Relaxed structures: Fm-3m Cu(100) on Cmcm NbB(010)

8 cells of Cu(100) on 5 of NbB(010), with [010] along [10-2]; the film is strained by +3.1% and −0.9% in the plane and −1.4% along its normal. The learned potential PET-MAD placed the film on the substrate, for up to three pairs of terminations. DFT then relaxed up to 6 Å on each side of the interface, with the rest of the substrate held and the rest of the film rigid, and the same atoms of each slab alone.

The interface (B30Cu56Nb30), relaxed in r2SCAN+rVV10:
116
Lattice="-6.3284 3.2922 0 -3.1642 -6.5845 0 0 0 38.4" pbc="T T F"
Nb -8.705 -3.293 7.367
Nb -5.54 -3.293 7.367
Nb -2.376 -3.293 7.367
Nb -5.54 -0.001 7.367
Nb -2.376 -0.001 7.367
B -3.958 -4.943 8.104
B -7.122 -1.651 8.104
B -3.958 -1.651 8.104
B -0.794 -1.651 8.104
B -3.958 1.641 8.104
B -5.539 -4.94 9.089
B -2.375 -4.94 9.089
B -5.539 -1.647 9.089
B -2.375 -1.647 9.089
B -5.539 1.645 9.089
Nb -7.119 -3.295 9.848
Nb -3.954 -3.294 9.848
Nb -7.119 -0.002 9.848
Nb -3.954 -0.002 9.848
Nb -0.79 -0.002 9.848
Nb -5.537 -4.937 11.665
Nb -2.373 -4.937 11.665
Nb -5.537 -1.645 11.665
Nb -2.373 -1.645 11.665
Nb -5.537 1.647 11.665
B -7.119 -3.292 12.419
B -3.955 -3.292 12.419
B -7.119 0 12.419
B -3.955 0 12.419
B -0.791 0 12.419
B -8.702 -3.292 13.445
B -5.537 -3.292 13.445
B -2.373 -3.292 13.445
B -5.537 0 13.445
B -2.373 0 13.445
Nb -3.956 -4.938 14.188
Nb -7.12 -1.649 14.184
Nb -3.955 -1.649 14.188
Nb -0.792 -1.647 14.182
Nb -3.957 1.643 14.184
Nb -8.702 -3.295 16.029
Nb -5.542 -3.305 16.041
Nb -2.369 -3.301 16.041
Nb -5.544 -0.015 16.03
Nb -2.377 -0.011 16.036
B -3.953 -4.956 16.815
B -3.961 -1.666 16.823
B -7.119 -1.649 16.831
B -0.799 -1.647 16.809
B -3.958 1.628 16.795
B -5.545 1.639 17.712
B -5.54 -4.966 17.773
B -8.688 -1.653 17.781
B -5.549 -1.674 17.779
B -2.384 -1.642 17.773
Nb -7.144 -3.337 18.561
Nb -3.926 -3.329 18.562
Nb -7.106 0.038 18.614
Nb -4.011 -0.015 18.571
Nb -0.775 -0.012 18.596
Cu -5.441 -4.89 20.128
Cu -5.457 -1.989 20.192
Cu -8.648 -1.567 20.201
Cu -2.661 -1.684 20.257
Cu -0.481 -0.998 20.915
Cu -7.679 -3.681 20.983
Cu -4.108 0.453 21.031
Cu -6.471 -0.081 21.06
Cu -3.936 -3.505 21.527
Cu -3.157 -5.785 22.416
Cu -2.275 -0.234 22.427
Cu -6.081 -4.39 22.532
Cu -1.798 -2.678 22.496
Cu -7.074 -1.907 22.477
Cu -4.651 -1.3 22.495
Cu -5.494 1.427 22.73
Cu -2.358 -4.332 24.243
Cu -7.861 -3.487 24.242
Cu -6.302 -0.295 24.223
Cu -3.868 0.531 24.244
Cu -4.671 -5.194 24.284
Cu -5.47 -2.76 24.264
Cu -3.141 -1.897 24.304
Cu -0.787 -1.042 24.256
Cu -3.121 -6.014 26.006
Cu -6.285 -4.368 26.006
Cu -3.912 -3.545 26.006
Cu -1.539 -2.722 26.006
Cu -7.076 -1.899 26.006
Cu -4.703 -1.076 26.006
Cu -2.33 -0.253 26.006
Cu -5.494 1.393 26.006
Cu -4.703 -5.19 27.731
Cu -2.33 -4.367 27.731
Cu -7.867 -3.544 27.731
Cu -5.494 -2.721 27.731
Cu -3.121 -1.898 27.731
Cu -0.748 -1.075 27.731
Cu -6.285 -0.252 27.731
Cu -3.912 0.571 27.731
Cu -3.123 -6.015 29.486
Cu -6.287 -4.369 29.486
Cu -3.914 -3.546 29.486
Cu -1.54 -2.723 29.486
Cu -7.078 -1.9 29.486
Cu -4.705 -1.077 29.486
Cu -2.331 -0.254 29.486
Cu -5.496 1.392 29.486
Cu -4.705 -5.191 31.177
Cu -2.332 -4.368 31.177
Cu -7.869 -3.545 31.177
Cu -5.496 -2.722 31.177
Cu -3.123 -1.899 31.177
Cu -0.75 -1.076 31.177
Cu -6.287 -0.253 31.177
Cu -3.914 0.57 31.177

The strained slab of Fm-3m Cu(100) alone (Cu56), relaxed in r2SCAN+rVV10:
56
Lattice="-6.3284 3.2922 0 -3.1642 -6.5845 0 0 0 24" pbc="T T F"
Cu -4.75 -5.246 6.738
Cu -2.377 -4.421 6.738
Cu -7.915 -3.597 6.738
Cu -5.541 -2.776 6.738
Cu -3.168 -1.952 6.738
Cu -0.795 -1.131 6.739
Cu -6.333 -0.307 6.738
Cu -3.96 0.518 6.738
Cu -3.168 -6.068 8.452
Cu -6.332 -4.422 8.451
Cu -3.96 -3.598 8.451
Cu -1.586 -2.776 8.452
Cu -7.123 -1.952 8.452
Cu -4.75 -1.129 8.451
Cu -2.377 -0.306 8.452
Cu -5.541 1.34 8.452
Cu -4.75 -5.244 10.231
Cu -2.377 -4.421 10.231
Cu -7.915 -3.598 10.231
Cu -5.541 -2.775 10.231
Cu -3.168 -1.952 10.231
Cu -0.795 -1.129 10.231
Cu -6.332 -0.306 10.231
Cu -3.959 0.517 10.231
Cu -3.168 -6.067 12.001
Cu -6.332 -4.421 12.001
Cu -3.959 -3.598 12.001
Cu -1.586 -2.775 12.001
Cu -7.123 -1.952 12.001
Cu -4.75 -1.129 12.001
Cu -2.377 -0.306 12.001
Cu -5.541 1.34 12.001
Cu -4.75 -5.243 13.727
Cu -2.377 -4.42 13.727
Cu -7.914 -3.597 13.727
Cu -5.541 -2.774 13.727
Cu -3.168 -1.951 13.727
Cu -0.795 -1.127 13.727
Cu -6.332 -0.305 13.727
Cu -3.959 0.519 13.727
Cu -3.17 -6.068 15.481
Cu -6.334 -4.422 15.481
Cu -3.961 -3.599 15.481
Cu -1.588 -2.776 15.481
Cu -7.125 -1.953 15.481
Cu -4.752 -1.13 15.481
Cu -2.379 -0.307 15.481
Cu -5.543 1.339 15.481
Cu -4.752 -5.244 17.172
Cu -2.379 -4.421 17.172
Cu -7.917 -3.598 17.172
Cu -5.543 -2.775 17.172
Cu -3.17 -1.952 17.172
Cu -0.797 -1.129 17.172
Cu -6.334 -0.306 17.172
Cu -3.961 0.517 17.172
